Relaxed structures from a DFT study of the etch step (*F)3(*O)2(*OH)HfF → the surface without it + HfF4(g) (HfF4 leaving; once the site has reacted with 4 HF) on bare monoclinic HfO2(001)

They can include metastable forms and reference structures, such as a clean host or a free molecule. Learned potentials proposed many of the starting structures, and made any amorphous part.

A slab (F4H4Hf32O64), relaxed in r2SCAN+rVV10 with the first 24 atoms held:
104
Lattice="10.179 0 0 0 10.3684 0 0 0 22.5" pbc="T T F"
O 4.043 3.686 6
O 9.132 3.686 6
O 4.043 8.87 6
O 9.132 8.87 6
O 1.29 1.035 6.263
O 6.38 1.035 6.263
O 1.29 6.219 6.263
O 6.38 6.219 6.263
Hf 2.806 4.949 6.895
Hf 7.896 4.949 6.895
Hf 2.806 10.133 6.895
Hf 7.896 10.133 6.895
Hf 0.106 2.399 7.099
Hf 5.196 2.399 7.099
Hf 0.106 7.583 7.099
Hf 5.196 7.583 7.099
O 1.55 3.67 7.667
O 6.64 3.67 7.667
O 1.55 8.854 7.667
O 6.64 8.854 7.667
O 3.633 1.3 7.998
O 8.723 1.3 7.998
O 3.633 6.484 7.998
O 8.723 6.484 7.998
O 3.927 3.964 8.573
O 9.021 3.971 8.587
O 3.917 9.15 8.611
O 9.016 9.157 8.569
O 0.872 1.6 8.988
O 5.958 1.601 8.998
O 0.874 6.781 8.988
O 5.963 6.783 8.985
Hf 2.466 2.82 9.466
Hf 7.56 2.819 9.469
Hf 2.456 7.999 9.484
Hf 7.573 7.977 9.456
Hf 4.758 0.23 9.836
Hf 9.801 0.25 9.799
Hf 4.75 5.405 9.801
Hf 9.833 5.421 9.833
O 1.215 4.159 10.312
O 6.341 4.193 10.27
O 6.326 9.34 10.281
O 1.201 9.373 10.277
O 8.258 1.311 10.731
O 3.202 6.48 10.716
O 8.281 6.487 10.717
O 3.168 1.306 10.751
O 8.726 9.045 11.145
O 3.588 3.822 11.152
O 8.684 3.854 11.184
O 3.566 9.033 11.239
O 5.559 6.165 11.649
O 5.521 0.963 11.673
O 0.441 1.07 11.654
O 0.491 6.239 11.653
Hf 2.019 10.222 12.041
Hf 2.087 4.971 12.084
Hf 7.146 4.95 12.095
Hf 7.155 10.116 12.081
Hf 4.271 2.33 12.508
Hf 9.38 2.41 12.528
Hf 4.379 7.538 12.463
Hf 9.507 7.653 12.492
O 5.862 3.569 12.863
O 0.693 3.787 13.037
O 1 8.815 13.028
O 5.971 8.764 12.953
O 2.854 6.423 13.343
O 7.939 6.519 13.315
O 7.851 1.254 13.353
O 2.824 1.092 13.464
O 3.118 3.86 13.749
O 8.365 9.108 13.746
O 8.167 3.945 13.816
O 3.442 8.905 14.062
O 5.119 1.564 14.34
O 0.026 1.673 14.36
O 0.11 6.846 14.374
O 5.191 6.834 14.377
H 4.101 8.441 14.636
Hf 6.593 2.862 14.791
Hf 6.886 7.922 14.794
Hf 1.411 3.098 14.881
Hf 1.689 7.982 14.938
Hf 3.92 5.331 15.042
Hf 9.001 5.454 14.964
Hf 8.81 0.35 15.053
Hf 3.831 0.39 15.333
O 5.557 4.284 15.597
F 5.292 9.227 15.612
O 0.279 9.449 15.728
O 0.104 4.212 15.796
O 7.769 1.749 15.946
O 7.737 6.532 15.936
O 2.731 6.693 15.937
F 2.183 1.473 15.963
O 7.656 9.354 16.192
O 2.746 4.043 16.258
F 2.664 9.339 16.365
H 0.754 9.828 16.479
H 7.037 9.747 16.816
F 4.614 1.044 16.946
H 2.301 4.468 16.998

A slab (F4H4Hf32O64), relaxed in r2SCAN+rVV10 with the first 24 atoms held:
104
Lattice="10.179 0 0 0 10.3684 0 0 0 25" pbc="T T F"
O 4.043 3.686 6
O 9.132 3.686 6
O 4.043 8.87 6
O 9.132 8.87 6
O 1.29 1.035 6.263
O 6.38 1.035 6.263
O 1.29 6.219 6.263
O 6.38 6.219 6.263
Hf 2.806 4.949 6.895
Hf 7.896 4.949 6.895
Hf 2.806 10.133 6.895
Hf 7.896 10.133 6.895
Hf 0.106 2.399 7.099
Hf 5.196 2.399 7.099
Hf 0.106 7.583 7.099
Hf 5.196 7.583 7.099
O 1.55 3.67 7.667
O 6.64 3.67 7.667
O 1.55 8.854 7.667
O 6.64 8.854 7.667
O 3.633 1.3 7.998
O 8.723 1.3 7.998
O 3.633 6.484 7.998
O 8.723 6.484 7.998
O 3.928 3.964 8.573
O 9.021 3.971 8.587
O 3.917 9.15 8.611
O 9.016 9.157 8.569
O 0.872 1.6 8.988
O 5.958 1.601 8.998
O 0.874 6.781 8.988
O 5.963 6.783 8.985
Hf 2.466 2.82 9.466
Hf 7.56 2.819 9.47
Hf 2.456 7.999 9.484
Hf 7.573 7.977 9.456
Hf 4.759 0.23 9.836
Hf 9.801 0.25 9.799
Hf 4.75 5.404 9.801
Hf 9.833 5.421 9.833
O 1.215 4.159 10.312
O 6.341 4.192 10.27
O 6.326 9.339 10.281
O 1.202 9.373 10.278
O 8.258 1.311 10.73
O 3.203 6.48 10.716
O 8.281 6.486 10.717
O 3.169 1.306 10.751
O 8.727 9.045 11.145
O 3.589 3.822 11.152
O 8.685 3.854 11.184
O 3.567 9.033 11.24
O 5.559 6.165 11.649
O 5.521 0.962 11.673
O 0.441 1.07 11.654
O 0.492 6.239 11.654
Hf 2.02 10.222 12.041
Hf 2.088 4.971 12.084
Hf 7.147 4.95 12.095
Hf 7.155 10.116 12.081
Hf 4.272 2.33 12.508
Hf 9.381 2.41 12.528
Hf 4.38 7.538 12.463
Hf 9.508 7.654 12.493
O 5.863 3.569 12.863
O 0.693 3.787 13.037
O 1.001 8.815 13.028
O 5.973 8.763 12.953
O 2.855 6.422 13.343
O 7.94 6.519 13.315
O 7.852 1.254 13.353
O 2.825 1.092 13.464
O 3.118 3.86 13.749
O 8.366 9.108 13.747
O 8.167 3.945 13.817
O 3.443 8.905 14.063
O 5.119 1.564 14.34
O 0.027 1.673 14.36
O 0.11 6.846 14.375
O 5.191 6.834 14.378
H 4.101 8.438 14.636
Hf 6.593 2.862 14.791
Hf 6.887 7.922 14.794
Hf 1.412 3.097 14.882
Hf 1.689 7.982 14.939
Hf 3.92 5.331 15.043
Hf 9.002 5.453 14.965
Hf 8.811 0.35 15.053
Hf 3.833 0.389 15.333
O 5.558 4.285 15.597
F 5.294 9.229 15.612
O 0.28 9.45 15.728
O 0.105 4.211 15.796
O 7.77 1.749 15.946
O 7.737 6.532 15.936
O 2.731 6.692 15.938
F 2.182 1.472 15.963
O 7.658 9.353 16.193
O 2.748 4.042 16.259
F 2.666 9.338 16.366
H 0.756 9.83 16.479
H 7.04 9.745 16.819
F 4.615 1.045 16.947
H 2.304 4.465 16.999

A slab (H4Hf31O64), relaxed in r2SCAN+rVV10 with the first 24 atoms held:
99
Lattice="10.179 0 0 0 10.3684 0 0 0 25" pbc="T T F"
O 4.043 3.686 6
O 9.132 3.686 6
O 4.043 8.87 6
O 9.132 8.87 6
O 1.29 1.035 6.263
O 6.38 1.035 6.263
O 1.29 6.219 6.263
O 6.38 6.219 6.263
Hf 2.806 4.949 6.895
Hf 7.896 4.949 6.895
Hf 2.806 10.134 6.895
Hf 7.896 10.134 6.895
Hf 0.106 2.399 7.099
Hf 5.196 2.399 7.099
Hf 0.106 7.583 7.099
Hf 5.196 7.583 7.099
O 1.55 3.67 7.667
O 6.64 3.67 7.667
O 1.55 8.854 7.667
O 6.64 8.854 7.667
O 3.633 1.3 7.998
O 8.723 1.3 7.998
O 3.633 6.484 7.998
O 8.723 6.484 7.998
O 3.934 3.966 8.566
O 9.021 3.965 8.576
O 3.916 9.148 8.606
O 9.02 9.157 8.569
O 0.87 1.606 8.995
O 5.96 1.59 9
O 0.877 6.785 8.979
O 5.963 6.774 8.985
Hf 7.571 7.974 9.444
Hf 2.486 2.807 9.473
Hf 7.561 2.807 9.456
Hf 2.453 8.013 9.495
Hf 4.748 0.221 9.837
Hf 9.825 0.242 9.814
Hf 4.736 5.406 9.807
Hf 9.846 5.413 9.808
O 1.223 4.153 10.31
O 6.336 4.195 10.263
O 6.297 9.297 10.31
O 1.227 9.386 10.308
O 3.17 1.27 10.737
O 8.248 1.307 10.74
O 3.183 6.469 10.72
O 8.298 6.485 10.701
O 3.596 3.825 11.125
O 8.698 9.037 11.12
O 8.682 3.833 11.164
O 3.584 9.025 11.235
O 0.511 6.237 11.603
O 5.521 0.94 11.68
O 0.406 1.028 11.667
O 5.546 6.202 11.685
Hf 2.126 5.017 12.028
Hf 7.128 4.923 12.069
Hf 7.134 10.088 12.08
Hf 2.058 10.248 12.126
Hf 9.498 7.632 12.414
Hf 9.345 2.378 12.495
Hf 4.404 7.617 12.526
Hf 4.291 2.311 12.568
O 5.855 3.617 12.889
O 0.68 3.789 12.998
O 0.915 8.813 12.965
O 5.973 8.787 13.067
O 2.55 1.47 13.346
O 7.974 6.445 13.276
O 7.864 1.187 13.36
O 2.825 6.571 13.359
O 3.151 4.044 13.68
O 8.414 9.018 13.735
O 8.176 3.849 13.786
O 3.259 9.19 13.898
O 5.028 1.629 14.326
O 0.185 6.729 14.261
H 3.843 9.844 14.315
O 0.042 1.568 14.381
O 5.21 6.831 14.461
Hf 1.553 2.943 14.625
Hf 7.015 7.677 14.706
Hf 1.731 7.88 14.74
Hf 6.497 2.8 14.791
Hf 9.169 5.259 14.884
Hf 8.789 0.299 15.02
Hf 3.925 5.325 15.106
O 0.244 4.042 15.716
O 5.528 4.279 15.65
O 0.4 9.316 15.764
O 7.713 1.636 15.938
O 7.938 6.379 15.899
O 2.725 6.732 15.979
O 7.316 9.299 15.999
O 2.793 3.766 16.17
H 0.327 9.129 16.708
H 6.763 9.738 16.651
H 2.2 4.092 16.857

A slab (H4Hf31O64), relaxed in r2SCAN+rVV10 with the first 24 atoms held:
99
Lattice="10.179 0 0 0 10.3684 0 0 0 25" pbc="T T F"
O 4.043 3.686 6
O 9.132 3.686 6
O 4.043 8.87 6
O 9.132 8.87 6
O 1.29 1.035 6.263
O 6.38 1.035 6.263
O 1.29 6.219 6.263
O 6.38 6.219 6.263
Hf 2.806 4.949 6.895
Hf 7.896 4.949 6.895
Hf 2.806 10.133 6.895
Hf 7.896 10.133 6.895
Hf 0.106 2.399 7.099
Hf 5.196 2.399 7.099
Hf 0.106 7.583 7.099
Hf 5.196 7.583 7.099
O 1.55 3.67 7.667
O 6.64 3.67 7.667
O 1.55 8.854 7.667
O 6.64 8.854 7.667
O 3.633 1.3 7.998
O 8.723 1.3 7.998
O 3.633 6.484 7.998
O 8.723 6.484 7.998
O 3.92 3.97 8.604
O 9.015 3.966 8.589
O 3.924 9.142 8.591
O 9.017 9.154 8.567
O 0.865 1.616 8.993
O 5.967 1.589 8.99
O 0.884 6.776 8.976
O 5.968 6.758 8.979
Hf 7.572 7.969 9.441
Hf 2.467 2.815 9.494
Hf 7.549 2.816 9.468
Hf 2.461 8.003 9.486
Hf 4.747 0.224 9.814
Hf 9.815 0.25 9.804
Hf 4.731 5.421 9.827
Hf 9.858 5.408 9.814
O 6.292 4.156 10.318
O 6.293 9.296 10.306
O 1.231 9.393 10.278
O 1.216 4.141 10.353
O 3.181 1.272 10.691
O 8.238 1.31 10.729
O 3.201 6.489 10.73
O 8.324 6.493 10.684
O 8.702 9.048 11.12
O 3.565 3.837 11.238
O 8.649 3.839 11.184
O 3.606 9.045 11.2
O 0.537 6.234 11.609
O 0.394 1.024 11.656
O 5.519 0.961 11.685
O 5.591 6.238 11.659
Hf 7.119 4.922 12.098
Hf 2.07 4.972 12.138
Hf 7.131 10.089 12.073
Hf 2.069 10.261 12.069
Hf 9.536 7.647 12.387
Hf 9.334 2.375 12.508
Hf 4.426 7.645 12.475
Hf 4.314 2.321 12.59
O 0.987 8.781 12.908
O 5.782 3.73 13.021
O 0.594 3.818 13.044
O 6.017 8.773 13.075
O 2.558 1.495 13.232
O 8.059 6.418 13.234
O 7.85 1.153 13.355
O 2.904 6.563 13.356
O 8.148 3.818 13.849
O 8.476 8.988 13.762
O 3.044 4.034 13.933
O 3.302 9.2 13.867
O 10.144 1.585 14.348
O 0.232 6.779 14.28
H 3.889 9.849 14.286
O 5.018 1.651 14.375
O 5.322 6.791 14.408
Hf 1.574 2.734 14.747
Hf 7.146 7.605 14.696
Hf 9.354 5.158 14.831
Hf 1.728 7.972 14.75
Hf 6.423 2.877 14.898
Hf 8.749 0.303 15.036
Hf 3.968 5.498 15.056
O 0.567 9.524 15.671
O 0.524 4.109 15.763
O 5.293 4.229 15.823
O 8.029 6.224 15.82
O 7.668 1.657 15.94
O 2.778 6.801 15.968
O 7.405 9.21 16.025
H 1.146 10.226 16.036
H 3.295 1.344 16.105
O 2.358 1.565 16.155
H 6.964 9.445 16.844
